Relaxed structures from a DFT study of these cases:
- the reaction [C2H3O2]* + Ru(chd)(CO)3 → [C2H3O2]Ru(chd)(CO)2* + CO (Ru(chd)(CO)3 = tricarbonyl(1,3-cyclohexadiene)ruthenium) at a full inhibitor layer of acetic acid (bound by AcOH + OH* → C2H3O2* + H2O; 3.4 per nm²), less one molecule per cell, on amorphous SiO2 with 4.1 OH per nm²
- the reaction O-H* + Ru(chd)(CO)3 → O-Ru(CO)3(chd·H)* (Ru(chd)(CO)3 = tricarbonyl(1,3-cyclohexadiene)ruthenium) at a full inhibitor layer of acetic acid (bound by AcOH + OH* → C2H3O2* + H2O; 3.4 per nm²), less one molecule per cell, on amorphous SiO2 with 4.1 OH per nm²
- tricarbonyl(1,3-cyclohexadiene)ruthenium adsorbed on a full inhibitor layer of acetic acid (bound by AcOH + OH* → C2H3O2* + H2O; 3.4 per nm²), less one molecule per cell, on amorphous SiO2 with 4.1 OH per nm²
- the reaction Ru(chd)(CO)3 → Ru(chd)(CO)2* + CO (Ru(chd)(CO)3 = tricarbonyl(1,3-cyclohexadiene)ruthenium) at a full inhibitor layer of acetic acid (bound by AcOH + OH* → C2H3O2* + H2O; 3.4 per nm²), less one molecule per cell, on amorphous SiO2 with 4.1 OH per nm²
- the reaction O-H* + Ru(chd)(CO)3 → O-Ru(CO)3(chd·H)* (Ru(chd)(CO)3 = tricarbonyl(1,3-cyclohexadiene)ruthenium) at a full inhibitor layer of acetic acid (bound by AcOH + OH* → C2H3O2* + H2O; 3.4 per nm²) on amorphous SiO2 with 4.1 OH per nm²
- the reaction Ru(chd)(CO)3 → Ru(chd)(CO)2* + CO (Ru(chd)(CO)3 = tricarbonyl(1,3-cyclohexadiene)ruthenium) at a full inhibitor layer of acetic acid (bound by AcOH + OH* → C2H3O2* + H2O; 3.4 per nm²) on amorphous SiO2 with 4.1 OH per nm²
- tricarbonyl(1,3-cyclohexadiene)ruthenium adsorbed on a full inhibitor layer of acetic acid (bound by AcOH + OH* → C2H3O2* + H2O; 3.4 per nm²) on amorphous SiO2 with 4.1 OH per nm²
- the reaction [C2H3O2]* + Ru(chd)(CO)3 → [C2H3O2]Ru(chd)(CO)2* + CO (Ru(chd)(CO)3 = tricarbonyl(1,3-cyclohexadiene)ruthenium) at a full inhibitor layer of acetic acid (bound by AcOH + OH* → C2H3O2* + H2O; 3.4 per nm²) on amorphous SiO2 with 4.1 OH per nm²

They can include metastable forms and reference structures, such as a clean host or a free molecule. Learned potentials proposed many of the starting structures, and made any amorphous part.

A slab (C17H28O67RuSi29), relaxed in r2SCAN+rVV10 with the first 34 atoms held:
142
Lattice="12.0481 0 0 -0.1842 12.0409 0 0 0 30" pbc="T T F"
H 6.495 8.504 6
H 1.397 2.37 6.221
H 5.891 4.253 6.189
H 11.44 11.547 6.235
O 0.269 11.591 6.618
O 0.771 2.226 6.933
O 8.161 3.645 7.092
H 10.633 4.226 7.212
Si 6.606 3.958 7.436
Si 6.571 8.685 7.449
Si 0.771 0.764 7.654
O 7.192 10.182 7.744
H 2.94 4.14 7.884
Si 9.444 3.98 8.027
O 5.941 2.668 8.148
O 7.549 7.546 8.092
O 5.076 8.57 8.086
O 2.237 0.405 8.21
O 6.488 5.182 8.481
O 9.145 0.083 8.704
O 11.695 0.874 8.784
O 9.067 5.368 8.81
O 3.884 10.753 8.875
O 9.703 2.679 8.951
Si 7.654 6.183 8.968
Si 7.948 10.878 9.001
Si 3.326 0.06 9.346
Si 10.2 1.178 9.301
Si 4.285 9.267 9.312
O 8.806 9.659 9.647
O 2.968 8.441 9.835
O 6.863 11.426 10.101
O 5.329 9.28 10.562
O 2.308 11.819 10.685
Si 3.008 4.301 9.336
O 3 5.896 9.487
O 4.473 1.164 9.662
Si 5.365 2.516 9.668
O 4.379 3.746 9.989
O 1.796 3.613 10.165
O 7.278 6.483 10.502
Si 2.843 7.03 10.596
O 6.533 2.628 10.806
O 10.343 1.084 10.903
Si 9.202 9.473 11.213
O 1.416 6.796 11.34
O 10.685 10.01 11.46
O 11.745 3.249 11.592
O 4.133 7.044 11.597
Si 1.308 3.318 11.685
O 9.01 7.954 11.727
Si 7.112 11.474 11.713
O 9.065 3.152 11.758
Si 7.656 7.09 11.938
Si 4.971 8.413 11.922
Si 10.469 2.323 11.957
Si 7.628 2.437 11.991
Si 2 0.306 12.122
O 7.932 0.856 12.081
O 8.176 10.345 12.092
O 2.005 1.938 12.212
O 0.302 11.873 12.316
O 6.407 7.968 12.526
O 1.719 4.572 12.671
O 5.876 11.274 12.746
Si 1.184 6.11 12.802
Si 11.433 10.628 12.754
O 3.987 9.254 12.886
O 7.92 5.889 12.974
O 0.364 9.404 13.186
O 2.745 11.621 13.234
O 10.731 1.772 13.433
O 11.724 6.075 13.422
O 7.155 2.804 13.507
O 1.922 7.183 13.794
H 5.291 6.19 13.892
O 10.384 11.2 13.853
Si 3.351 10.299 13.951
H 5.61 4.489 14.164
Si 1.139 8.536 14.307
Si 8.54 5.711 14.448
Si 5.916 11.351 14.387
O 9.312 4.305 14.532
Si 10.404 0.654 14.575
C 5.231 5.396 14.637
H 2.272 2.407 14.736
O 9.607 6.917 14.734
Si 7.467 1.875 14.822
O 6.241 0.829 14.869
O 8.826 1.018 14.933
H 4.198 5.265 14.947
Si 11.192 6.643 14.863
O 2.267 9.529 14.891
O 7.152 10.381 14.895
O 4.527 10.77 14.937
O -0.049 7.999 15.277
H 1.503 0.207 15.429
H 9.508 3.948 15.428
O 7.407 5.892 15.617
O 11.367 0.728 15.811
C 2.201 2.22 15.809
H 0.104 2.805 15.764
C 6.059 5.753 15.827
H 3.202 0.315 15.878
H 9.3 9.46 15.922
C 2.21 0.718 16.084
O 11.5 5.599 16.08
O 7.218 2.826 16.151
C 7.366 10.3 16.241
H 3.1 2.648 16.268
C 0.987 2.943 16.391
H 1.185 4.015 16.421
H 8.058 8.319 16.409
C 8.44 9.329 16.58
O 5.635 5.931 16.934
O 9.197 3.438 17.009
O 6.72 10.944 17.025
C 8.003 3.253 17.151
C 11.529 5.898 17.428
H 9.986 7.367 17.42
C 1.912 0.438 17.535
H 8.711 9.438 17.627
O 11.575 9.404 17.741
C 11.486 10.541 17.684
C 0.734 2.531 17.816
H 9.449 5.739 17.801
Ru 11.695 0.402 17.863
C 10.252 6.46 17.961
H 2.253 11.649 17.995
C 9.812 0.745 18.122
O 0.459 5.658 18.072
H 6.68 4.441 18.267
O 8.708 0.821 18.397
C 1.525 1.514 18.37
C 7.254 3.52 18.406
H 0.314 3.274 18.482
H 6.547 2.715 18.602
H 10.361 6.681 19.019
H 7.949 3.64 19.233
H 1.708 1.477 19.439
C 11.81 0.143 19.694
O 11.64 12.012 20.828

A slab (C8H20O64Si29), relaxed in r2SCAN+rVV10 with the first 34 atoms held:
121
Lattice="12.0481 0 0 -0.1842 12.0409 0 0 0 27.5" pbc="T T F"
H 6.495 8.504 6
H 1.397 2.37 6.221
H 5.891 4.253 6.189
H 11.44 11.547 6.235
O 0.269 11.591 6.618
O 0.771 2.226 6.933
O 8.161 3.645 7.092
H 10.633 4.226 7.212
Si 6.606 3.958 7.436
Si 6.571 8.685 7.449
Si 0.771 0.764 7.654
O 7.192 10.182 7.743
H 2.94 4.14 7.884
Si 9.444 3.98 8.027
O 5.941 2.668 8.148
O 7.549 7.546 8.092
O 5.076 8.57 8.086
O 2.237 0.405 8.21
O 6.488 5.182 8.481
O 9.145 0.083 8.704
O 11.695 0.874 8.784
O 9.067 5.368 8.81
O 3.884 10.753 8.875
O 9.703 2.679 8.951
Si 7.654 6.183 8.968
Si 7.948 10.878 9
Si 3.326 0.06 9.347
Si 10.2 1.178 9.301
Si 4.285 9.267 9.312
O 8.806 9.659 9.647
O 2.968 8.441 9.835
O 6.863 11.426 10.101
O 5.329 9.28 10.562
O 2.308 11.819 10.685
Si 3.003 4.298 9.327
O 3.012 5.893 9.465
O 4.472 1.164 9.662
Si 5.353 2.522 9.656
O 4.369 3.746 9.988
O 1.791 3.583 10.133
O 7.311 6.463 10.517
Si 2.848 7.022 10.577
O 6.54 2.665 10.759
O 10.34 1.101 10.906
Si 9.199 9.494 11.219
O 1.408 6.774 11.285
O 10.681 10.026 11.5
O 11.743 3.276 11.572
O 4.132 7.039 11.587
Si 1.314 3.31 11.661
O 9.013 7.979 11.737
Si 7.099 11.496 11.713
O 9.049 3.183 11.762
Si 10.459 2.366 11.926
Si 7.677 7.09 11.95
Si 4.974 8.404 11.926
Si 7.598 2.478 11.964
Si 2.007 0.286 12.136
O 7.897 0.897 12.051
O 8.186 10.386 12.094
O 1.973 1.92 12.21
O 0.323 11.816 12.358
O 6.411 7.947 12.52
O 1.755 4.569 12.614
O 5.869 11.284 12.747
Si 1.218 6.104 12.761
Si 11.41 10.619 12.815
O 4.002 9.255 12.892
O 8.003 5.926 13.012
O 2.747 11.607 13.255
O 10.729 1.826 13.416
O 7.046 2.884 13.442
O 11.752 6.064 13.373
O 0.2 9.357 13.38
O 1.952 7.232 13.686
H 5.414 5.273 13.77
O 10.372 11.271 13.892
Si 3.359 10.28 13.972
Si 1.144 8.48 14.362
Si 5.884 11.395 14.39
Si 10.228 0.72 14.481
Si 8.537 5.704 14.514
O 9.159 4.214 14.624
O 8.66 1.053 14.73
Si 7.321 1.945 14.749
H 4.089 6.041 14.695
O 6.095 0.904 14.806
C 5.065 5.569 14.761
Si 11.304 6.482 14.887
O 9.718 6.765 14.895
O 2.264 9.508 14.894
O 7.161 10.504 14.916
O 4.524 10.769 14.96
H 9.701 4.014 15.398
H 5 4.653 15.353
C 6.05 6.495 15.391
O 0.104 7.77 15.405
O 1.643 5.024 15.545
O 7.308 5.931 15.557
H 9.402 9.54 15.693
O 5.835 7.6 15.792
O 10.979 0.86 15.905
O 11.499 5.217 15.955
O 7.158 2.836 16.129
C 0.674 4.65 16.157
C 7.602 10.548 16.209
H 8.158 8.536 16.421
H 10.476 1.41 16.524
C 8.64 9.515 16.471
H 0.408 2.616 16.606
O 7.17 11.346 17.001
O 9.189 2.809 17.101
C 0.646 3.538 17.146
C 7.998 3.045 17.151
H 9.08 9.669 17.452
H 1.63 3.422 17.593
H 11.925 3.691 17.899
H 6.929 4.626 18.046
C 7.305 3.64 18.329
H 6.445 3.027 18.597
H 7.992 3.729 19.165

A slab (C17H28O67RuSi29), relaxed in r2SCAN+rVV10 with the first 34 atoms held:
142
Lattice="12.0481 0 0 -0.1842 12.0409 0 0 0 30" pbc="T T F"
H 6.495 8.504 6
H 1.397 2.37 6.221
H 5.891 4.253 6.189
H 11.44 11.547 6.236
O 0.269 11.591 6.618
O 0.771 2.226 6.933
O 8.161 3.645 7.092
H 10.633 4.226 7.212
Si 6.606 3.958 7.436
Si 6.571 8.685 7.449
Si 0.771 0.764 7.654
O 7.192 10.182 7.744
H 2.94 4.14 7.884
Si 9.444 3.98 8.027
O 5.941 2.668 8.148
O 7.549 7.546 8.092
O 5.076 8.57 8.086
O 2.237 0.405 8.21
O 6.488 5.182 8.481
O 9.145 0.083 8.704
O 11.695 0.874 8.784
O 9.067 5.368 8.81
O 3.884 10.753 8.875
O 9.703 2.679 8.951
Si 7.654 6.183 8.968
Si 7.948 10.878 9.001
Si 3.326 0.06 9.346
Si 10.2 1.178 9.301
Si 4.285 9.267 9.312
O 8.806 9.659 9.647
O 2.968 8.441 9.835
O 6.863 11.426 10.101
O 5.329 9.28 10.562
O 2.308 11.819 10.685
Si 3 4.298 9.328
O 3.003 5.893 9.463
O 4.471 1.165 9.662
Si 5.352 2.522 9.657
O 4.369 3.748 9.987
O 1.791 3.583 10.139
O 7.314 6.463 10.519
Si 2.846 7.021 10.579
O 6.538 2.66 10.763
O 10.338 1.102 10.907
Si 9.201 9.496 11.22
O 1.413 6.771 11.298
O 10.681 10.031 11.508
O 11.745 3.27 11.581
O 4.137 7.032 11.579
Si 1.316 3.309 11.668
O 9.014 7.982 11.737
Si 7.103 11.499 11.707
O 9.046 3.184 11.761
Si 10.455 2.366 11.931
Si 4.974 8.399 11.921
Si 7.596 2.478 11.97
Si 7.678 7.092 11.952
Si 2.009 0.285 12.137
O 7.897 0.896 12.062
O 8.186 10.388 12.092
O 1.982 1.918 12.211
O 0.323 11.821 12.365
O 6.412 7.953 12.521
O 1.758 4.565 12.625
O 5.857 11.282 12.722
Si 1.222 6.1 12.776
Si 11.411 10.624 12.824
O 3.996 9.242 12.888
O 7.997 5.937 13.026
O 2.756 11.599 13.248
O 10.712 1.827 13.422
O 7.047 2.881 13.449
O 11.759 6.06 13.393
O 0.208 9.364 13.383
O 1.955 7.231 13.699
H 5.383 5.409 13.887
O 10.373 11.275 13.904
Si 3.359 10.271 13.966
Si 1.145 8.483 14.369
Si 5.883 11.384 14.361
Si 10.23 0.725 14.499
Si 8.545 5.723 14.525
O 9.164 4.235 14.623
O 6.112 0.882 14.796
O 8.66 1.05 14.767
Si 7.319 1.949 14.76
H 4.132 6.355 14.755
O 7.204 10.478 14.828
C 5.053 5.787 14.857
Si 11.304 6.489 14.904
O 9.722 6.794 14.889
O 2.27 9.507 14.9
O 4.539 10.745 14.946
O 2.699 1.777 15.423
C 3.561 2.5 15.363
O 0.104 7.783 15.413
H 9.586 3.962 15.451
H 4.877 4.908 15.481
C 6.121 6.619 15.476
O 1.623 5.011 15.586
O 7.332 5.957 15.588
O 10.996 0.855 15.914
O 6.002 7.727 15.914
H 9.487 9.819 15.85
O 11.486 5.252 15.999
O 7.142 2.828 16.143
C 7.492 10.473 16.135
C 0.654 4.681 16.225
H 8.366 8.596 16.433
H 10.528 1.421 16.546
C 8.652 9.645 16.53
H 0.412 2.673 16.784
O 6.794 11.147 16.878
O 9.198 2.893 17.048
C 7.999 3.074 17.148
C 0.619 3.628 17.277
H 8.927 9.865 17.56
H 1.593 3.549 17.753
H 11.878 3.81 18.002
H 4.412 9.511 17.986
H 7.188 4.722 18.149
C 7.332 3.655 18.344
H 6.613 8.471 18.445
H 6.352 3.211 18.502
C 5.387 0.652 18.983
C 4.87 9.714 18.95
O 4.564 1.462 19.08
Ru 6.448 11.295 19.068
H 7.969 3.534 19.216
C 6.141 9.111 19.185
C 8.139 0.289 19.497
O 9.043 0.942 19.806
H 3.153 10.638 19.83
C 3.924 9.92 20.117
H 3.402 8.979 20.332
C 6.849 9.56 20.319
H 7.848 9.211 20.552
C 6.155 10.607 21.051
C 4.684 10.407 21.362
H 4.267 11.352 21.718
H 6.721 11.086 21.845
H 4.579 9.693 22.188

A slab (C16H28O66RuSi29), relaxed in r2SCAN+rVV10 with the first 34 atoms held:
140
Lattice="12.0481 0 0 -0.1842 12.0409 0 0 0 30" pbc="T T F"
H 6.495 8.504 6
H 1.397 2.37 6.221
H 5.891 4.253 6.189
H 11.44 11.547 6.236
O 0.269 11.591 6.618
O 0.771 2.226 6.933
O 8.161 3.645 7.092
H 10.633 4.226 7.212
Si 6.606 3.958 7.436
Si 6.571 8.685 7.449
Si 0.771 0.764 7.654
O 7.192 10.182 7.744
H 2.94 4.14 7.884
Si 9.444 3.98 8.027
O 5.941 2.668 8.148
O 7.549 7.546 8.092
O 5.076 8.57 8.086
O 2.237 0.405 8.21
O 6.488 5.182 8.481
O 9.145 0.083 8.704
O 11.695 0.874 8.784
O 9.067 5.368 8.81
O 3.884 10.753 8.875
O 9.703 2.679 8.951
Si 7.654 6.183 8.968
Si 7.948 10.878 9.001
Si 3.326 0.06 9.346
Si 10.2 1.178 9.301
Si 4.285 9.267 9.312
O 8.806 9.659 9.647
O 2.968 8.441 9.835
O 6.863 11.426 10.101
O 5.329 9.28 10.562
O 2.308 11.819 10.685
Si 3.001 4.296 9.328
O 3.003 5.891 9.467
O 4.471 1.164 9.661
Si 5.353 2.521 9.658
O 4.37 3.747 9.988
O 1.79 3.577 10.134
O 7.312 6.465 10.518
Si 2.844 7.022 10.579
O 6.536 2.65 10.769
O 10.34 1.103 10.907
Si 9.198 9.492 11.218
O 1.408 6.776 11.295
O 10.678 10.029 11.497
O 11.743 3.273 11.581
O 4.133 7.034 11.582
Si 1.315 3.31 11.665
O 9.013 7.979 11.739
Si 7.101 11.496 11.708
O 9.044 3.18 11.759
Si 10.456 2.366 11.932
Si 4.972 8.399 11.921
Si 7.599 2.469 11.972
Si 7.676 7.091 11.953
Si 2.008 0.288 12.136
O 7.908 0.888 12.066
O 8.177 10.379 12.092
O 1.977 1.92 12.212
O 0.322 11.821 12.357
O 6.408 7.95 12.521
O 1.761 4.569 12.613
O 5.853 11.298 12.725
Si 1.222 6.102 12.773
Si 11.411 10.621 12.809
O 3.996 9.25 12.885
O 7.995 5.935 13.023
O 2.749 11.607 13.255
O 10.716 1.822 13.422
O 11.759 6.059 13.388
O 0.207 9.362 13.371
O 7.051 2.86 13.456
O 1.955 7.235 13.693
H 5.313 5.375 13.949
O 10.367 11.269 13.884
Si 3.353 10.274 13.966
Si 1.139 8.483 14.362
Si 5.876 11.382 14.365
Si 10.244 0.715 14.496
O 9.23 4.21 14.548
Si 8.57 5.677 14.505
O 6.126 0.871 14.831
O 8.679 1.043 14.791
Si 7.334 1.934 14.769
O 7.191 10.468 14.816
C 5.042 5.751 14.939
H 4.137 6.349 14.886
Si 11.307 6.479 14.903
O 9.721 6.77 14.893
O 2.263 9.508 14.895
O 4.533 10.744 14.949
H 9.545 3.867 15.405
O 0.097 7.785 15.404
O 1.644 5.009 15.536
C 6.171 6.543 15.503
H 4.869 4.873 15.567
O 7.349 5.823 15.579
H 9.497 9.738 15.606
O 11.043 0.811 15.896
O 6.12 7.667 15.915
O 11.515 5.247 15.996
O 7.166 2.822 16.149
C 7.555 10.435 16.101
C 0.682 4.664 16.18
H 8.443 8.565 16.381
C 8.752 9.613 16.389
H 10.617 1.334 16.587
H 0.53 2.627 16.653
O 6.898 11.067 16.916
O 9.249 3.031 16.961
C 8.044 3.109 17.123
C 0.665 3.57 17.191
H 9.152 9.87 17.368
H 1.626 3.524 17.696
H 11.893 3.679 17.896
H 7.235 4.67 18.249
C 7.4 3.595 18.371
H 6.436 3.122 18.536
H 7.081 8.403 18.497
H 4.83 9.429 18.646
C 8.825 0.222 19.111
O 9.784 0.871 19.098
Ru 7.08 11.224 19.141
H 8.069 3.438 19.213
C 6.82 9.041 19.337
C 6.023 0.555 19.432
C 5.53 9.636 19.451
O 5.243 1.333 19.789
H 8.829 9.145 20.2
C 7.804 9.493 20.241
C 4.929 9.842 20.828
H 4.108 10.557 20.758
C 7.327 10.537 21.132
H 4.487 8.9 21.173
H 8.082 11.018 21.747
C 5.993 10.333 21.825
H 5.683 11.276 22.28
H 6.114 9.618 22.648

A slab (C17H28O67RuSi29), relaxed in r2SCAN+rVV10 with the first 34 atoms held:
142
Lattice="12.0481 0 0 -0.1842 12.0409 0 0 0 30" pbc="T T F"
H 6.495 8.504 6
H 1.397 2.37 6.221
H 5.891 4.253 6.189
H 11.44 11.547 6.235
O 0.269 11.591 6.618
O 0.771 2.226 6.933
O 8.161 3.645 7.092
H 10.633 4.226 7.212
Si 6.606 3.958 7.436
Si 6.571 8.685 7.449
Si 0.771 0.764 7.654
O 7.192 10.182 7.744
H 2.94 4.14 7.884
Si 9.444 3.98 8.027
O 5.941 2.668 8.148
O 7.549 7.546 8.092
O 5.076 8.57 8.086
O 2.237 0.405 8.21
O 6.488 5.182 8.481
O 9.145 0.083 8.704
O 11.695 0.874 8.784
O 9.067 5.368 8.81
O 3.884 10.753 8.875
O 9.703 2.679 8.951
Si 7.654 6.183 8.968
Si 7.948 10.878 9.001
Si 3.326 0.06 9.346
Si 10.2 1.178 9.301
Si 4.285 9.267 9.312
O 8.806 9.659 9.647
O 2.968 8.441 9.835
O 6.863 11.426 10.101
O 5.329 9.28 10.562
O 2.308 11.819 10.685
Si 3.002 4.301 9.328
O 3.005 5.895 9.476
O 4.471 1.164 9.662
Si 5.351 2.522 9.656
O 4.369 3.748 9.987
O 1.79 3.584 10.131
O 7.314 6.458 10.523
Si 2.844 7.026 10.587
O 6.537 2.657 10.763
O 10.341 1.1 10.904
Si 9.195 9.482 11.219
O 1.41 6.783 11.308
O 10.679 10.012 11.492
O 11.743 3.281 11.57
O 4.129 7.046 11.594
O 9.052 3.183 11.741
Si 1.314 3.317 11.66
O 9.005 7.971 11.745
Si 7.104 11.493 11.71
Si 10.462 2.368 11.921
Si 4.971 8.411 11.927
Si 7.609 2.472 11.954
Si 7.667 7.082 11.965
Si 1.997 0.296 12.127
O 7.907 0.891 12.054
O 8.186 10.381 12.095
O 1.973 1.926 12.205
O 0.309 11.831 12.329
O 6.407 7.958 12.523
O 1.758 4.571 12.614
O 5.868 11.288 12.738
Si 1.224 6.104 12.784
Si 11.423 10.615 12.792
O 4.001 9.267 12.894
O 7.969 5.927 13.045
O 0.252 9.37 13.33
O 2.727 11.616 13.253
O 10.727 1.816 13.405
O 7.08 2.87 13.444
O 11.757 6.068 13.392
O 1.964 7.229 13.71
O 10.392 11.25 13.887
Si 3.348 10.296 13.966
H 5.604 4.618 14.081
H 5.256 6.332 14.216
Si 1.151 8.492 14.35
Si 5.882 11.4 14.379
Si 10.265 0.702 14.475
O 9.259 4.211 14.54
Si 8.564 5.669 14.521
Si 7.36 1.923 14.741
O 6.12 0.904 14.801
O 8.695 1.023 14.757
C 5.242 5.389 14.763
Si 11.29 6.506 14.896
O 9.703 6.783 14.885
O 2.271 9.514 14.901
O 7.165 10.509 14.905
O 4.514 10.795 14.949
H 4.228 5.161 15.085
H 9.535 3.862 15.408
O 0.077 7.821 15.379
O 1.627 5.007 15.514
O 7.442 5.827 15.695
H 9.479 9.759 15.816
O 11.063 0.829 15.874
O 11.516 5.301 16.021
C 6.139 5.496 15.951
O 5.586 8.243 15.986
O 7.254 2.8 16.13
C 0.676 4.713 16.199
C 7.54 10.536 16.216
H 8.297 8.566 16.314
H 10.667 1.461 16.489
C 8.648 9.583 16.502
H 0.642 2.698 16.797
H 2.255 7.207 16.904
O 9.323 2.936 16.981
C 5.022 8.46 16.964
O 6.998 11.261 17.013
O 5.8 5.347 17.093
C 8.119 2.86 17.158
C 0.686 3.68 17.275
H 8.969 9.687 17.534
O 2.804 11.459 17.666
H 1.63 3.736 17.814
H 11.885 3.784 17.946
C 2.313 7.514 17.944
H 0.598 8.79 17.886
C 3.284 10.472 17.991
H 3.814 5.938 18.376
C 7.445 2.85 18.478
H 6.731 3.676 18.501
C 1.026 8.035 18.547
Ru 4.024 8.8 18.543
H 6.878 1.921 18.57
H 0.291 7.219 18.587
C 3.227 6.765 18.757
H 8.172 2.938 19.279
C 5.551 9.478 19.484
C 3.453 7.306 20.045
C 1.27 8.61 19.951
H 0.952 9.653 19.998
O 6.452 9.874 20.07
C 2.733 8.514 20.332
H 4.206 6.892 20.704
H 0.669 8.072 20.695
H 3.01 9.033 21.244

A slab (C17H28O67RuSi29), relaxed in r2SCAN+rVV10 with the first 34 atoms held:
142
Lattice="12.0481 0 0 -0.1842 12.0409 0 0 0 30" pbc="T T F"
H 6.495 8.504 6
H 1.397 2.37 6.221
H 5.891 4.253 6.189
H 11.44 11.547 6.235
O 0.269 11.591 6.618
O 0.771 2.226 6.933
O 8.161 3.645 7.092
H 10.633 4.226 7.212
Si 6.606 3.958 7.436
Si 6.571 8.685 7.449
Si 0.771 0.764 7.654
O 7.192 10.182 7.744
H 2.94 4.14 7.884
Si 9.444 3.98 8.027
O 5.941 2.668 8.148
O 7.549 7.546 8.092
O 5.076 8.57 8.086
O 2.237 0.405 8.21
O 6.488 5.182 8.481
O 9.145 0.083 8.704
O 11.695 0.874 8.784
O 9.067 5.368 8.81
O 3.884 10.753 8.875
O 9.703 2.679 8.951
Si 7.654 6.183 8.968
Si 7.948 10.878 9.001
Si 3.326 0.06 9.346
Si 10.2 1.178 9.301
Si 4.285 9.267 9.312
O 8.806 9.659 9.647
O 2.968 8.441 9.835
O 6.863 11.426 10.101
O 5.329 9.28 10.562
O 2.308 11.819 10.685
Si 2.996 4.301 9.329
O 2.997 5.896 9.461
O 4.472 1.165 9.663
Si 5.351 2.525 9.659
O 4.366 3.749 9.984
O 1.786 3.595 10.147
O 7.313 6.469 10.514
Si 2.848 7.022 10.58
O 6.532 2.664 10.774
O 10.335 1.099 10.907
Si 9.21 9.494 11.214
O 1.418 6.777 11.31
O 10.694 10.033 11.484
O 11.742 3.264 11.586
O 4.145 7.027 11.571
Si 1.313 3.314 11.676
O 9.026 7.982 11.731
Si 7.109 11.493 11.711
O 9.045 3.18 11.773
Si 10.454 2.359 11.935
Si 7.692 7.084 11.948
Si 4.99 8.384 11.917
Si 7.593 2.478 11.978
Si 2.016 0.297 12.133
O 7.893 0.895 12.06
O 8.201 10.389 12.094
O 1.989 1.926 12.209
O 0.331 11.833 12.367
O 6.429 7.948 12.518
O 1.737 4.568 12.64
Si 1.218 6.107 12.788
Si 11.426 10.62 12.799
O 5.887 11.267 12.757
O 4.017 9.227 12.894
O 8.049 5.914 12.988
O 2.78 11.592 13.216
O 0.238 9.364 13.341
O 10.712 1.814 13.425
O 11.752 6.088 13.405
O 7.058 2.863 13.469
O 1.96 7.231 13.713
Si 3.366 10.271 13.942
O 10.382 11.248 13.885
Si 1.149 8.491 14.353
Si 5.892 11.383 14.393
Si 10.245 0.694 14.488
Si 8.539 5.743 14.509
O 9.127 4.256 14.685
O 6.113 0.88 14.833
O 8.672 1.008 14.762
Si 7.342 1.925 14.769
Si 11.282 6.531 14.907
O 9.696 6.833 14.882
O 2.274 9.521 14.89
O 4.531 10.74 14.95
O 7.165 10.486 14.952
O 7.173 6.094 15.386
O 0.087 7.832 15.404
O 2.164 1.1 15.503
H 9.469 3.988 15.555
O 1.611 5.08 15.656
O 11.025 0.785 15.901
H 9.543 9.977 15.93
O 11.461 5.314 16.018
O 7.242 2.758 16.19
C 0.625 4.753 16.269
H 8.491 8.626 16.256
C 7.517 10.513 16.264
H 10.607 1.393 16.528
C 8.702 9.656 16.548
C 2.375 0.765 16.578
H 4.995 5.543 16.742
C 7.086 5.903 16.72
H 0.352 2.752 16.821
O 9.328 2.768 17.02
H 5.439 7.218 16.987
H 3.911 10.177 17.132
O 6.907 11.171 17.074
C 8.129 2.715 17.209
C 5.717 6.193 17.24
C 0.562 3.702 17.321
O 8.032 5.531 17.374
H 1.44 9.841 17.378
H 8.96 9.709 17.601
H 1.529 3.615 17.81
H 11.811 3.889 18.034
C 3.403 10.36 18.07
H 5.681 6.046 18.315
C 1.997 10.162 18.252
Ru 2.671 0.291 18.413
C 7.48 2.584 18.537
H 7.025 1.591 18.587
H 6.676 3.312 18.632
C 3.575 1.936 18.735
C 0.935 0.744 19.045
O 4.096 2.937 18.955
C 4.066 10.989 19.149
H 5.107 11.279 19.063
H 8.214 2.707 19.327
O 11.925 0.965 19.43
H 1.617 8.564 19.617
C 1.48 9.651 19.579
H 0.403 9.824 19.636
C 3.222 11.333 20.257
C 2.204 10.328 20.753
H 3.668 11.957 21.026
H 2.712 9.58 21.374
H 1.489 10.833 21.406
